Relaxed point defects in PbSr7S8 (Fm-3m)

Each is one defect in a periodic cell, named by the atoms that it adds and removes. Nearby atoms may have rearranged, and its site needn't be the most stable one. Unless it was free, the lattice is the bulk crystal's, which may come from another functional.

S in place of one Sr atom (Pb4S33Sr27, charge -1, atomic moments summing to 0.7 μB), loosely relaxed in r2SCAN+rVV10:
64
Lattice="0 12.0194 0 -12.0194 0 0 0 0 12.0194" pbc="T T T"
Pb -5.972 6.012 0.043
S -2.97 6.009 -0.001
Sr -8.956 6.017 2.947
S -5.996 6.022 2.894
S -12.006 0.004 3
Sr -8.992 0.009 3.001
S -5.997 0.001 2.965
Sr -3.002 0 3.001
Sr -12.01 3.018 3.01
S -9.006 3.02 3.01
Sr -5.998 3.046 3.03
S -2.992 3.004 2.993
S -12.014 6.011 2.967
Sr -3.037 6.012 3.019
Sr -12.01 9.007 3.003
S -9.007 9.02 2.986
Sr -5.995 8.983 3.024
S -2.988 9.018 2.987
S -9.254 6.076 5.933
Sr -12.016 0.002 5.999
S -9.032 0.015 6.003
S -5.961 2.796 5.984
S -12.018 2.991 6.008
Sr -8.939 3.035 6.029
Sr -3.026 3.017 6.001
S -2.93 6.006 6.001
Pb -0.219 5.997 6.009
S -12.015 9.038 5.997
Sr -3.038 8.99 5.994
Sr -8.954 9.058 5.989
S -5.995 9.107 5.982
Pb -5.969 11.965 5.99
S -2.965 12.01 5.998
S -7.299 5.534 6.489
S -9.043 2.972 9.034
S -3.007 3 9.007
Sr -0.005 3.002 9.007
Sr -6.028 3.052 8.951
Sr -8.947 5.977 8.975
Sr -3.026 6.005 8.99
S -0.002 6 9.013
Sr -12.011 8.999 8.989
S -9.007 8.997 8.987
Sr -5.999 8.979 8.956
S -2.993 9.012 9.002
S -12.016 12.011 8.997
Sr -9.001 12.01 9.005
S -6.006 12.018 9.024
Sr -3.012 12.016 8.996
S -5.967 6.021 9.209
S -3 -0.001 12.009
S -12.016 3.008 12.018
Sr -9 3.002 12.016
S -6.005 2.98 12.009
Sr -3.01 3.011 12.009
S -9.035 6.005 11.993
Sr 0 6.006 12.003
S -12.006 9.003 12.005
Sr -8.991 9.007 11.997
S -5.997 9.038 12.005
Sr -3.004 9.007 12.005
Pb -12.01 12.016 12.007
S -8.997 12.014 12.014
Sr -6 12.017 12.006

S in place of one Sr atom (Pb4S33Sr27, charge -3, atomic moments summing to 0.6 μB), loosely relaxed in r2SCAN+rVV10:
64
Lattice="0 12.0194 0 -12.0194 0 0 0 0 12.0194" pbc="T T T"
Pb -11.986 0.027 0.016
S -8.99 0.009 0.004
Sr -5.989 0.042 0.02
S -2.983 0.023 0.01
S -12.003 3.023 0.007
Sr -8.964 3.047 0.012
S -5.988 3.003 0.019
Sr -3.015 3.05 0.018
Sr -11.974 6.025 0.013
S -9.015 6.025 0
S -11.991 9.03 0.007
Sr -8.962 8.999 0.012
Sr -3 9.016 0.001
S -5.855 6.132 2.636
S -12 0.015 3.013
Sr -8.966 0.015 3.033
S -5.984 0.038 2.986
Sr -3.008 0.033 3.033
Sr -12 3.047 3.034
S -9.046 2.968 2.964
S -2.988 3.024 3.01
S -11.987 6.032 2.981
Sr -3.009 6.037 3.036
Sr -11.983 9.01 3.032
S -8.991 9.031 3.005
S -2.958 9.057 2.994
Sr -5.976 8.993 3.054
Sr -6.045 3.25 3.249
Sr -8.802 5.994 3.205
S -7.109 5.244 5.507
Sr -11.993 0.016 6.015
S -9.031 0.003 6.02
S -12.001 2.983 6.023
Sr -3.003 3.045 6.022
Sr -8.882 3.12 6.012
S -3.097 6.004 5.992
Pb -0.188 6.052 6.023
Sr -8.947 8.993 6.013
S -6.001 8.954 6.005
Sr -3.069 8.953 6.005
S -0.027 9.079 6.017
Pb -5.947 11.896 6.022
S -2.929 11.99 6.019
S -5.833 2.584 6.094
S -9.503 6.152 6.088
Sr -5.988 3.09 8.948
Sr -8.915 6.013 8.935
Sr -5.99 8.967 8.95
S -11.997 0.013 9.021
Sr -8.967 0.015 9.003
Sr -3.004 0.015 9.007
Sr -11.994 3.041 9.007
S -9.002 3.007 9.031
S -2.967 3.007 9.04
S -5.973 6.038 8.996
Sr -3.051 6.02 8.95
Sr -11.997 9.006 9.003
S -9.005 9.037 9.032
S -2.973 9.038 9.023
S -0.006 6.025 9.067
S -5.985 12.016 9.074
Pb -5.964 6.04 11.925
S -2.919 6.033 11.99
S -5.981 9.094 11.999

S in place of one Pb atom (Pb3S33Sr28, charge +2), relaxed in r2SCAN+rVV10:
64
Lattice="0 12.0194 0 -12.0194 0 0 0 0 12.0194" pbc="T T T"
S -9.011 0.015 0.009
S -5.988 2.949 0
S -2.948 5.992 0
S -0.012 9.006 0.008
S -2.415 0.067 0.059
S -0.064 2.417 0.062
S -0.327 0.327 0.323
S -0.062 0.066 2.412
S -5.984 0.005 2.945
S -0.003 5.991 2.944
S -9.051 2.993 2.989
Sr -6.02 3.019 3.015
S -2.984 2.985 2.98
Sr -9 6.016 3.003
S -6.008 6.008 3.007
Sr -3.019 6.021 3.017
Sr -12.015 8.942 2.962
S -9.032 9.033 2.997
Sr -6.015 9.002 3.003
S -2.992 9.052 2.988
Sr -8.937 12.017 2.961
Sr -3.095 0.002 3.093
Sr -0.002 3.1 3.095
S -9.046 0.002 5.965
S -2.949 0.006 5.983
S -0.004 2.949 5.986
Sr -9.002 3.007 6.012
S -6.008 3.012 6.004
Sr -3.019 3.021 6.016
Pb -12.003 6.04 6.035
S -9.018 6.006 6.002
Sr -6.016 6.019 6.015
S -3.01 6.009 6.005
Sr -9.01 9.01 6.006
S -6.006 9.02 6.003
Sr -3.007 9.002 6.01
S -0.002 9.047 5.964
Pb -6.04 12.005 6.037
Sr -12.002 12.003 6.141
Sr -12.015 2.967 8.937
Sr -2.964 12.017 8.935
S -5.967 0.002 9.043
S -0.012 0.015 9.002
S -9.031 3.001 9.029
Sr -6.015 3.007 8.997
S -2.992 2.992 9.048
Sr -9.01 6.01 9.005
S -6.006 6.006 9.016
Sr -3.007 6.015 8.997
S -0.002 5.969 9.042
Sr -12.01 9.047 9.041
S -9.012 9.013 9.009
Sr -6.009 9.01 9.006
S -3 9.032 9.028
Sr -9.046 12.012 9.042
Sr -8.94 2.967 12.013
Sr -3.097 3.101 12.018
S -9.047 5.97 12.017
Pb -6.038 6.04 12
Sr -12.003 6.144 11.999
Sr -2.966 8.943 12.013
Sr -9.044 9.047 12.008
S -5.967 9.048 12.017
Sr -6.15 12.004 12

S in place of one Pb atom (Pb3S33Sr28, charge +1, atomic moments summing to 0.6 μB), relaxed in r2SCAN+rVV10:
64
Lattice="0 12.0194 0 -12.0194 0 0 0 0 12.0194" pbc="T T T"
S -2.71 0.051 0.035
S -0.051 2.699 0.043
S -0.595 0.594 0.592
S -0.038 0.045 2.719
Sr -12.01 8.948 2.933
Sr -8.945 12.012 2.93
S -5.989 -0.001 2.965
S -9.039 2.993 2.988
Sr -6.019 3.013 3.009
S -2.991 2.993 2.988
S -12.017 5.992 2.966
Sr -8.998 6.011 2.99
S -6.004 6.004 3.011
Sr -3.012 6.02 3.009
S -9.02 9.021 2.994
Sr -6.01 8.999 2.991
S -2.991 9.04 2.989
Sr -3.083 0.002 3.081
Sr 0 3.086 3.084
S -9.028 12.012 5.948
S -12.018 2.972 5.989
Sr -8.998 2.994 6.006
S -6.003 3.016 6
Sr -3.012 3.013 6.016
Pb -12.003 6.034 6.029
S -9.011 5.999 5.995
Sr -6.016 6.017 6.013
S -3.015 6.004 6.001
S -12.012 9.03 5.951
Sr -9.007 9.008 6.001
S -5.999 9.012 5.996
Sr -2.994 8.999 6.007
Sr -12.002 12.002 6.032
Pb -6.033 12.004 6.03
S -2.969 12.018 5.987
Sr -12.01 2.935 8.941
S -12.009 12.014 8.896
Sr -2.931 12.012 8.941
S -9.02 2.999 9.017
Sr -6.01 2.994 8.995
S -2.991 2.994 9.037
S -12.012 5.954 9.026
Sr -9.007 6.005 9.004
S -5.998 6 9.009
Sr -2.993 6.012 8.994
Sr -12.006 9.045 9.039
S -9.004 9.005 9.001
Sr -6.003 9.008 9.005
S -2.997 9.022 9.017
Sr -9.041 12.007 9.038
S -5.949 12.013 9.025
Sr -8.947 2.937 12.007
S -5.995 2.971 12.014
Sr -3.091 3.091 12.017
Sr -12.003 6.045 11.999
S -9.032 5.956 12.009
Pb -6.033 6.034 12
S -2.969 5.996 12.014
S -12.015 8.909 12.01
Sr -9.044 9.045 12.003
S -5.955 9.031 12.01
Sr -2.937 8.95 12.007
S -8.905 12.016 12.006
Sr -6.041 12.003 11.999

Sr in place of one S atom (Pb4S31Sr29, charge +2), loosely relaxed in r2SCAN+rVV10:
64
Lattice="0 12.0194 0 -12.0194 0 0 0 0 12.0194" pbc="T T T"
Sr -6.066 0.001 -0.001
S -5.897 2.98 0.021
Sr -2.938 2.978 0.014
S -3.01 5.963 0.017
Sr -0.016 6 0.024
Pb -5.912 6.082 0.021
S -9.065 6.22 0.013
Sr -3.09 8.93 0.027
S -6.049 9.024 0.013
Sr -9.022 9.095 0.009
S -0.078 8.929 0.085
S -3.137 11.957 0.062
Sr -8.708 3.486 0.169
Pb -0.421 11.564 0.455
Sr -9.021 12.008 2.919
Sr -12 2.986 3.005
S -8.991 3.014 3.007
Sr -5.963 2.994 3.043
S -2.971 2.963 3.008
S -12.018 5.956 3.02
S -6.013 5.992 3.024
Sr -3.006 5.979 3.035
S -9.034 9.023 2.994
Sr -6.022 8.993 3.027
S -3.013 8.995 3.022
S -6.05 12.006 2.998
Sr -9.017 6.052 3.063
Sr -0.018 8.904 3.11
S -0.081 11.932 3.09
Sr -3.094 11.988 3.087
S -9.076 12.003 5.793
Pb -5.907 11.998 5.928
S -12.003 2.965 5.98
Sr -9.004 3.001 5.989
S -6.006 2.987 6.036
Sr -3.002 2.997 6.009
S -8.997 5.975 6.041
Sr -5.999 5.992 6.03
S -3.008 5.986 6.031
Pb -0.02 6.004 6.011
Sr -9.018 8.953 5.963
S -6.015 8.996 6.026
Sr -3.011 8.98 6.037
Sr -0.02 11.992 6.015
S -0.001 8.998 6.062
S -3.013 12 6.054
Sr -8.698 11.851 8.526
Sr -0.056 3.125 8.892
S -11.904 0.006 8.951
Sr -5.944 2.987 9.032
S -2.969 2.988 9.028
S -12 6.037 9.05
Sr -9.002 6.029 9.015
S -6.006 5.981 9.033
Sr -3.001 6.008 9.022
Sr -11.999 9.011 9.035
S -8.99 9.014 9.003
Sr -5.961 8.973 9.024
S -5.894 11.997 9.042
Sr -2.94 12.003 9.043
S -8.993 2.881 9.135
S -2.97 9.009 9.051
Sr -10.277 1.019 10.984
S -11.897 3.055 12.011

Sr in place of one S atom (Pb4S31Sr29, charge +4), loosely relaxed in r2SCAN+rVV10:
64
Lattice="0 12.0194 0 -12.0194 0 0 0 0 12.0194" pbc="T T T"
S -5.918 2.879 0.024
Sr -2.923 3.003 0.009
S -3.012 5.955 0.019
Sr -0.027 6.002 0.013
Pb -5.882 6.072 0.023
S -9.077 6.221 0.005
Sr -3.059 8.886 0.034
Sr -9 8.953 0.014
S -6.051 9.045 0.026
Sr -5.776 11.976 0.046
Sr -8.685 3.562 0.127
S -0.04 8.987 0.081
S -2.944 11.929 0.093
Pb -0.424 11.606 0.42
S -8.992 2.942 2.917
S -9.035 9.07 2.947
S -2.967 2.946 2.992
Sr -12.007 3 3.001
Sr -5.95 2.993 3.046
S -12.012 5.959 2.997
S -6.028 5.977 3.011
Sr -6.006 8.967 3.049
S -3.01 8.999 3.018
S -0.046 11.936 3.033
S -6.056 11.991 2.977
Sr -3.01 5.972 3.05
Sr -9.02 6.05 3.069
Sr -0.027 8.902 3.114
Sr -9.004 12.004 3.061
Sr -3.066 11.984 3.135
S -9.086 12.009 5.791
Pb -5.885 11.994 5.942
S -11.998 2.963 5.96
Sr -9.006 3.02 5.961
S -6.017 2.967 6.036
Sr -3.004 3.007 6.005
S -8.993 5.983 6.033
Sr -5.993 5.985 6.032
S -3.004 5.985 6.034
Pb -0.034 6.013 6.003
Sr -9.02 8.946 5.966
S -6.027 9.005 6.039
Sr -3.009 8.969 6.045
Sr -0.034 12.001 6.017
S -12.012 9.018 6.058
S -3.019 12 6.065
Sr -8.677 11.888 8.446
Sr -0.061 3.158 8.859
S -11.841 0.037 8.986
Sr -5.929 2.989 9.028
S -2.963 2.978 9.039
Sr -3.002 6.011 9.012
Sr -9.005 6.054 8.994
Sr -12.007 9.019 9.019
Sr -5.949 8.973 9.024
Sr -2.922 12.007 9.017
S -6.017 5.982 9.051
S -11.994 6.057 9.053
S -2.966 9.024 9.071
S -8.992 9.099 9.076
S -5.917 11.994 9.146
S -8.979 2.853 9.161
Sr -10.23 1.044 10.962
S -11.841 3.024 11.982

Sr in place of one S atom (Pb4S31Sr29, charge -2), loosely relaxed in r2SCAN+rVV10:
64
Lattice="0 12.0194 0 -12.0194 0 0 0 0 12.0194" pbc="T T T"
S -11.884 3.038 0.036
S -5.979 3.005 0.001
Sr -8.924 3.054 0.002
Sr -11.916 6.007 0.012
S -8.941 5.993 0.02
S -2.856 6.016 0.019
S -11.823 8.942 0.01
Sr -8.918 8.967 0.029
Sr -6.234 0.105 0.103
Pb -2.623 0.112 0.131
Pb -5.972 6.044 0.058
Sr -2.834 8.907 0.06
S -6.09 8.755 0.204
S -11.89 0.042 3.032
Sr -8.931 0.01 3.04
S -5.985 0.01 3.005
Sr -11.946 3.016 3.01
S -8.919 3.03 3.022
Sr -5.901 3.011 3.005
S -11.917 6.031 3.016
Sr -8.92 6.032 3.034
Sr -2.912 6.014 3.027
Sr -11.952 9.061 2.99
S -2.911 3.056 3.055
S -5.925 6.004 3.075
S -8.939 9.026 3.058
Sr -5.914 9.025 3.068
S -2.921 8.965 3.086
Sr -2.981 12.008 3.166
Sr -11.915 0.018 5.998
S -8.945 0.03 5.984
S -2.853 0.021 6.022
Pb -5.977 0.062 6.035
S -11.919 3.021 6.026
Sr -8.922 3.041 6.024
Sr -2.911 3.029 6.01
S -5.925 3.083 5.998
Pb -11.935 6.039 6.033
S -8.895 6.036 6.028
S -2.904 6.007 6.007
S -11.883 9.041 5.997
Sr -8.895 9.034 6.043
Sr -2.887 9.012 6.018
Sr -5.895 6.059 6.051
S -5.906 9.033 6.075
S -6.097 0.201 8.743
S -11.822 0.015 8.942
Sr -2.815 0.07 8.904
S -2.726 8.852 8.858
Sr -8.915 0.038 8.956
S -8.938 3.066 9.019
Sr -5.918 3.067 9.018
S -2.921 3.082 8.967
S -11.88 6.001 9.034
Sr -2.884 6.015 9.011
Sr -8.893 6.051 9.025
S -5.903 6.078 9.027
Sr -11.88 9.029 9.027
S -8.86 9.037 9.032
Sr -11.947 3.001 9.055
Sr -5.79 9.142 9.132
S -4.288 10.845 10.813
Sr -2.981 3.156 12.008
Sr -11.597 11.999 11.99

Sr in place of one S atom (Pb4S31Sr29, charge -4), relaxed in r2SCAN+rVV10:
64
Lattice="0 12.0194 0 -12.0194 0 0 0 0 12.0194" pbc="T T T"
Pb -12.002 0.017 0.037
Sr -6.057 0.024 0.034
Pb -6.067 5.95 0.048
Sr -11.997 5.965 0.033
S -2.997 6.001 0.001
S -6.02 9.024 0.001
Sr -3.016 9.005 0.015
S -0.013 8.983 -0.001
S -3.039 12.008 -0.001
Sr -9.038 2.986 2.94
Sr -5.858 2.995 3.007
S -3.022 2.998 3.008
Sr -0.19 2.993 3.011
S -5.981 6.04 2.998
Sr -3.016 6.012 3.009
S -0.038 6.024 3.008
Sr -9.025 6.163 3.007
S -9.023 9 3.007
Sr -6.007 9.005 3.009
S -3.013 9.007 3.008
Sr -0.02 9.003 3.008
Sr -9.028 11.835 3.011
S -5.997 11.982 3.009
Sr -3.018 12.002 3.008
S -0.049 11.973 2.989
Sr -11.992 0.029 5.969
Pb -6.063 0.024 5.972
S -5.993 2.987 6.037
Sr -3.018 2.995 6.02
S -0.052 3.006 6.048
Pb -11.997 5.957 5.973
S -9.034 6.028 6.036
Sr -6.056 5.964 5.974
S -3.039 6.003 6.014
Sr -9.026 9.004 6.021
S -6.017 8.982 6.014
Sr -3.016 9.004 5.998
S -0.014 9.031 6.015
S -9.017 11.969 6.048
S -2.991 12.006 6.015
Sr -9.027 2.994 6.141
Sr -3.016 0.005 9.017
S -9.024 2.997 8.986
Sr -6.006 2.994 9.011
S -3.013 2.998 9.016
Sr -0.02 2.996 9.013
Sr -9.027 6.014 9.011
S -6.02 6.001 8.994
Sr -3.016 5.99 9.017
S -0.013 6.004 9.035
Sr -12.016 9.005 9.017
S -9.023 9.008 9.015
Sr -6.031 9.005 9.017
S -3.012 9.009 9.016
Sr -9.025 12.001 9.013
S -6.017 12.008 9.035
S -0.014 12.007 8.989
Sr -9.023 2.998 11.818
S -5.984 2.996 11.98
Sr -3.015 2.993 12.01
S -0.031 2.987 11.997
S -9.025 6.037 11.98
Sr -9.027 9.006 12.009
S -9.035 11.99 11.997

Sr in place of one S atom (Pb4S31Sr29, charge +3, atomic moments summing to 0.2 μB), loosely relaxed in r2SCAN+rVV10:
64
Lattice="0 12.0194 0 -12.0194 0 0 0 0 12.0194" pbc="T T T"
S -5.906 2.938 0.026
Sr -2.937 2.993 0.018
S -3.009 5.955 0.019
Sr -0.02 6.009 0.021
Pb -5.907 6.075 0.023
S -9.068 6.232 0.014
Sr -3.098 8.892 0.029
Sr -9.01 9.049 0.009
S -6.053 9.028 0.018
Sr -5.987 11.999 0.019
S -0.08 8.99 0.078
S -3.069 11.924 0.093
Sr -8.704 3.528 0.156
Pb -0.498 11.63 0.389
Sr -12.011 3 3.006
S -8.998 2.988 2.976
Sr -5.962 2.995 3.049
S -2.975 2.956 3.007
S -6.022 5.986 3.021
Sr -3.011 5.976 3.044
S -0.001 5.963 3.01
S -9.041 9.044 2.973
Sr -6.02 8.982 3.035
S -3.017 8.995 3.022
S -0.08 11.939 3.025
Sr -9.01 12.008 2.966
S -6.054 12.001 2.991
Sr -9.022 6.056 3.067
Sr -0.027 8.908 3.108
Sr -3.099 11.987 3.125
S -9.073 12.004 5.781
Pb -5.907 11.994 5.94
S -12.003 2.963 5.974
Sr -9.005 3.006 5.982
S -6.011 2.977 6.04
Sr -3.003 3 6.013
S -8.999 5.977 6.04
Sr -6.001 5.985 6.033
S -3.01 5.984 6.034
Pb -0.028 6.01 6.006
Sr -9.022 8.951 5.961
S -6.022 8.995 6.031
Sr -3.012 8.973 6.041
Sr -0.023 11.995 6.007
S -0.002 9.007 6.054
S -3.013 11.998 6.062
Sr -8.7 11.861 8.484
Sr -0.061 3.133 8.883
S -11.872 0.013 8.969
Sr -5.945 2.986 9.032
S -2.971 2.978 9.039
Sr -9.004 6.034 9.011
S -6.011 5.977 9.04
Sr -3.004 6.005 9.018
Sr -12.011 9.011 9.017
S -8.998 9.042 9.03
Sr -5.962 8.968 9.023
Sr -2.937 11.999 9.024
S -12.001 6.043 9.053
S -2.975 9.01 9.06
S -5.905 11.992 9.081
S -8.994 2.854 9.163
Sr -10.253 1.018 10.994
S -11.873 3.044 12.005

Sr in place of one S atom (Pb4S31Sr29, charge +1, atomic moments summing to 0.2 μB), loosely relaxed in r2SCAN+rVV10:
64
Lattice="0 12.0194 0 -12.0194 0 0 0 0 12.0194" pbc="T T T"
S -5.94 3.018 0.007
S -2.991 6.006 0.009
Sr -0.003 5.976 0.007
Pb -5.91 6.066 0.021
S -8.998 6.153 0.007
Sr -8.993 9.007 0.01
S -6.018 9.051 0.006
Sr -8.78 3.401 0.097
Sr -3.014 9.009 0.072
Pb -0.728 11.267 0.751
Sr -11.996 3.002 2.996
S -8.973 2.998 2.978
Sr -5.95 2.994 3.021
S -2.966 2.96 2.996
S -12.004 5.991 3.008
Sr -9.011 6.041 3.046
S -6.01 5.992 3.021
Sr -2.996 5.972 3.024
S -9.024 9.029 2.988
Sr -6.012 8.998 3.018
Sr -0.052 8.971 3.045
Sr -3.015 11.946 3.007
Sr -8.993 12.008 3.009
S -6.019 12.01 2.967
S -3.062 8.933 3.083
S -11.912 0.055 3.239
S -8.999 12.01 5.862
S -11.992 3.001 5.982
Sr -9 3.007 5.991
S -6.004 2.999 6.022
Sr -2.99 2.997 5.995
S -8.979 5.984 6.033
Sr -5.982 5.998 6.019
S -2.996 5.99 6.027
Pb -0.017 6.017 5.999
S -12.004 9.009 6.026
Sr -9.011 8.971 5.976
S -6.009 8.995 6.025
Sr -2.995 8.992 6.044
Pb -5.91 11.997 5.951
S -2.991 12.008 6.01
Sr -0.004 12.009 6.041
Sr -8.778 11.921 8.613
S -11.899 0.021 8.911
Sr -0.036 3.121 8.896
Sr -2.944 0.003 9.02
Sr -5.956 2.998 9.019
S -2.974 3.014 9.003
S -11.992 6.035 9.015
Sr -9 6.025 9.009
S -6.005 5.995 9.018
Sr -2.99 6.022 9.021
Sr -11.996 9.02 9.015
S -8.974 9.039 9.02
Sr -5.95 8.996 9.023
S -5.94 12.01 8.998
S -2.966 9.021 9.057
S -9.03 2.848 9.169
Sr -10.576 0.813 11.202
S -3.287 0.095 11.922
Sr -6.079 0.019 11.998
Sr -2.943 2.996 12.015
S -11.9 3.105 11.997
S -11.913 8.778 11.963

Sr in place of one S atom (Pb4S31Sr29, charge -1, atomic moments summing to 0.2 μB), loosely relaxed in r2SCAN+rVV10:
64
Lattice="0 12.0194 0 -12.0194 0 0 0 0 12.0194" pbc="T T T"
S -11.87 3.028 0.028
Sr -8.927 3.118 0.005
Sr -11.921 6.011 0.013
S -8.944 5.999 0.019
S -2.859 6.034 0.013
Sr -8.927 8.901 0.03
S -11.821 8.981 0.008
Sr -6.133 0.079 0.086
Pb -5.966 6.061 0.051
Sr -2.818 8.901 0.094
Pb -2.676 0.154 0.156
S -6.109 8.8 0.194
S -11.871 0.031 3.023
S -6.004 0.001 2.996
Sr -11.951 3.01 3.005
S -8.922 3.008 3.002
Sr -5.902 3.004 3.001
S -2.912 3.045 3.04
S -11.914 6.023 3.011
Sr -8.919 6.029 3.041
Sr -2.91 6.014 3.027
Sr -11.949 9.046 3.005
S -8.941 9.042 3.036
Sr -8.929 0.01 3.108
S -5.926 6.001 3.066
Sr -5.916 9.017 3.072
S -2.919 8.968 3.089
Sr -2.989 12 3.191
Sr -11.921 0.017 6.003
S -8.942 0.028 5.993
S -2.859 0.016 6.028
S -11.915 3.015 6.02
Sr -8.92 3.046 6.023
Sr -2.911 3.03 6.009
S -5.927 3.073 5.997
Pb -11.94 6.036 6.032
S -8.894 6.036 6.029
S -2.904 5.998 5.994
Sr -5.891 6.054 6.049
S -11.872 9.045 5.995
Sr -8.891 9.027 6.044
Sr -2.882 9.002 6.022
Pb -5.97 0.056 6.054
S -5.908 9.035 6.076
S -6.117 0.193 8.789
S -2.716 8.846 8.845
Sr -8.929 0.038 8.896
Sr -2.805 0.106 8.891
S -11.82 0.011 8.977
Sr -11.948 3.009 9.044
S -8.941 3.044 9.038
Sr -5.917 3.071 9.013
S -2.921 3.094 8.965
S -11.872 5.999 9.041
Sr -2.881 6.025 8.997
Sr -8.891 6.051 9.019
S -5.907 6.08 9.032
Sr -11.885 9.014 9.011
S -8.86 9.064 9.059
Sr -5.779 9.13 9.123
S -4.209 10.804 10.779
S -6.001 2.996 12.015
Sr -2.993 3.195 11.996
Sr -11.697 11.997 11.993

Sr in place of one S atom (Pb4S31Sr29, charge -3, atomic moments summing to 0.3 μB), loosely relaxed in r2SCAN+rVV10:
64
Lattice="0 12.0194 0 -12.0194 0 0 0 0 12.0194" pbc="T T T"
Pb -12.007 0.013 0.036
Sr -6.045 0.014 0.032
Sr -12.007 5.977 0.031
Pb -6.06 5.959 0.043
S -3 6 0.002
S -6.021 9.021 0.002
Sr -3.017 9.005 0.011
S -0.013 8.988 0
S -3.033 12.009 0
Sr -9.036 2.989 2.932
Sr -5.852 3.001 3.009
S -3.021 2.998 3.006
Sr -0.193 2.987 3.016
S -5.98 6.041 2.998
Sr -3.013 6.018 3.009
S -0.031 6.015 3.008
Sr -9.02 6.171 3.01
S -9.022 9.002 3.006
Sr -6.002 9.009 3.009
S -3.013 9.008 3.006
Sr -0.023 8.999 3.008
Sr -9.034 11.831 3.015
S -6.006 11.99 3.009
Sr -3.023 11.997 3.008
S -0.05 11.972 2.989
Sr -11.989 0.031 5.969
Pb -6.043 0.004 5.983
S -5.995 2.981 6.034
Sr -3.018 2.995 6.022
S -0.051 3.012 6.047
Pb -12.017 5.978 5.983
S -9.041 6.026 6.034
Sr -6.059 5.962 5.972
S -3.044 5.999 6.014
Sr -9.026 9.003 6.022
S -6.022 8.977 6.014
Sr -3.017 9.004 5.998
S -0.012 9.035 6.013
S -9.009 11.971 6.047
S -2.986 12.009 6.013
Sr -9.027 2.994 6.145
Sr -3.019 -0.001 9.016
S -9.023 2.997 8.983
Sr -6 2.996 9.011
S -3.013 2.997 9.016
Sr -0.025 2.992 9.014
Sr -9.025 6.021 9.012
S -6.022 5.999 8.989
Sr -3.016 5.996 9.017
S -0.01 5.999 9.038
S -9.023 9.008 9.016
Sr -6.025 9.005 9.018
S -3.013 9.008 9.012
Sr -0.002 9.002 9.016
Sr -9.03 11.995 9.014
S -6.022 12.011 9.038
S -0.015 12.007 8.986
Sr -9.025 2.996 11.804
S -5.992 2.989 11.986
Sr -3.016 2.993 12.007
S -0.026 2.996 12.004
S -9.032 6.028 11.987
Sr -9.028 9.005 12.006
S -9.026 11.995 12.003

Pb in place of one S atom (Pb5S31Sr28, charge -2), loosely relaxed in r2SCAN+rVV10:
64
Lattice="0 12.0194 0 -12.0194 0 0 0 0 12.0194" pbc="T T T"
Pb -11.832 0 0.002
Sr -9.036 3.095 0.001
S -5.967 0.003 3.049
Sr -2.99 0.002 2.961
Sr -12.006 2.983 2.976
Sr -6.03 2.988 2.984
S -3.008 3.015 3.009
Sr -9.011 6.011 3.007
S -5.995 6.011 3.023
Sr -2.996 6.012 2.996
S 0 6.013 3.003
Sr -11.999 9.046 2.97
Sr -6.027 9.036 2.981
S -3.003 9.009 3.008
Sr -9.026 0.005 3.093
S -0.03 0.005 3.112
S -9.017 3.064 3.059
S -9.012 8.962 3.056
S -9.031 0.001 6.008
Pb -5.971 0.001 6.009
S -3.007 0.003 6.004
Sr -0.012 0.002 6.005
Sr -9.014 3.01 6.008
S -5.997 3.026 6.008
Sr -2.999 3.003 6.006
S -0.004 3.009 6.007
Pb -12.015 6.012 6.005
S -9 6.011 6.006
Sr -6.01 6.01 6.007
S -3.021 6.012 6.006
Sr -9.012 9.011 6.006
S -5.995 8.993 6.006
Sr -2.996 9.022 6.004
S -0.001 9.015 6.004
S -0.037 0 8.896
Sr -9.038 12.016 8.923
Sr -2.993 0.002 9.046
Sr -12.007 2.977 9.039
Sr -6.032 2.985 9.033
S -3.01 3.013 9.003
S -9.019 3.059 8.958
Sr -9.014 6.01 9.005
S -5.997 6.009 8.991
Sr -2.999 6.01 9.015
S -0.004 6.01 9.008
Sr -12.005 9.042 9.035
S -9.016 8.957 8.953
Sr -6.029 9.032 9.03
S -3.007 9.009 9.002
S -5.976 12.018 8.962
Pb -9.022 -0.001 12.016
Sr -6.017 -0.001 12.018
S -3.192 0.007 12.009
Sr -2.993 2.971 12.015
S -5.976 3.054 12.018
S -0.035 3.119 12.017
S -9.031 6.011 12.016
Pb -5.969 6.006 12.016
S -3.007 6.013 12.015
Sr -0.012 6.011 12.015
Sr -9.026 8.926 12.012
S -0.031 8.903 12.012
S -5.967 8.969 12.014
Sr -2.989 9.055 12.015
